Relaxed surfaces of Ba4ZrIr2O12 (R-3m)

Miller indices refer to the conventional cell with roughly a = 5.8 Å, c = 28.0 Å. A slab's termination, or an adsorbate's site, needn't be the most stable one. Unless it was free, the lattice is the bulk crystal's, which may come from another functional.

A (0001) slab (16 Ba, 8 Ir, 48 O and 4 Zr atoms), relaxed in r2SCAN:
76
Lattice="5.781 0 0 0 10.0022 0 0 0 32.57" pbc="T T F"
Ba 0 0.014 8.062
Ba 2.891 5.015 8.062
O 1.362 2.564 8.216
O 4.419 2.564 8.216
O 0 4.922 8.213
O 1.528 7.565 8.216
O 4.253 7.565 8.216
O 2.891 9.923 8.213
Ir 0 3.35 9.188
Ir 2.891 8.351 9.188
Ba 2.891 1.684 10.317
Ba 0 6.685 10.317
O 0 1.706 10.408
O 1.424 4.173 10.411
O 4.357 4.173 10.411
O 2.891 6.708 10.408
O 1.466 9.174 10.411
O 4.315 9.174 10.411
Zr 0 0.018 11.64
Zr 2.891 5.019 11.64
O 1.486 0.874 12.82
O 4.296 0.874 12.82
O 2.891 3.309 12.824
O 1.405 5.875 12.82
O 4.376 5.875 12.82
O 0 8.311 12.824
Ba 0 3.352 12.873
Ba 2.891 8.353 12.873
Ir 2.891 1.687 14.035
Ir 0 6.688 14.035
O 2.891 0.099 15.008
O 1.514 2.479 15.006
O 4.267 2.479 15.006
O 0 5.1 15.008
O 1.376 7.481 15.006
O 4.405 7.481 15.006
Ba 0 0.021 15.355
Ba 2.891 5.022 15.355
Ba 0 3.355 17.215
Ba 2.891 8.356 17.215
O 1.514 0.896 17.564
O 4.267 0.896 17.564
O 2.891 3.277 17.562
O 1.376 5.897 17.564
O 4.405 5.897 17.564
O 0 8.278 17.562
Ir 2.891 1.689 18.535
Ir 0 6.69 18.535
Ba 0 0.024 19.697
O 2.891 0.066 19.747
Ba 2.891 5.025 19.697
O 0 5.067 19.747
O 1.486 2.501 19.75
O 4.296 2.501 19.75
O 1.405 7.502 19.75
O 4.376 7.502 19.75
Zr 0 3.358 20.93
Zr 2.891 8.359 20.93
O 0 1.669 22.162
O 1.466 4.204 22.159
O 4.315 4.204 22.159
O 2.891 6.67 22.162
O 1.424 9.205 22.159
O 4.357 9.205 22.159
Ba 2.891 1.692 22.253
Ba 0 6.693 22.253
Ir 0 0.026 23.382
Ir 2.891 5.027 23.382
O 1.362 0.811 24.354
O 4.419 0.811 24.354
O 2.891 3.455 24.357
O 1.528 5.812 24.354
O 4.253 5.812 24.354
O 0 8.456 24.357
Ba 0 3.361 24.508
Ba 2.891 8.362 24.508
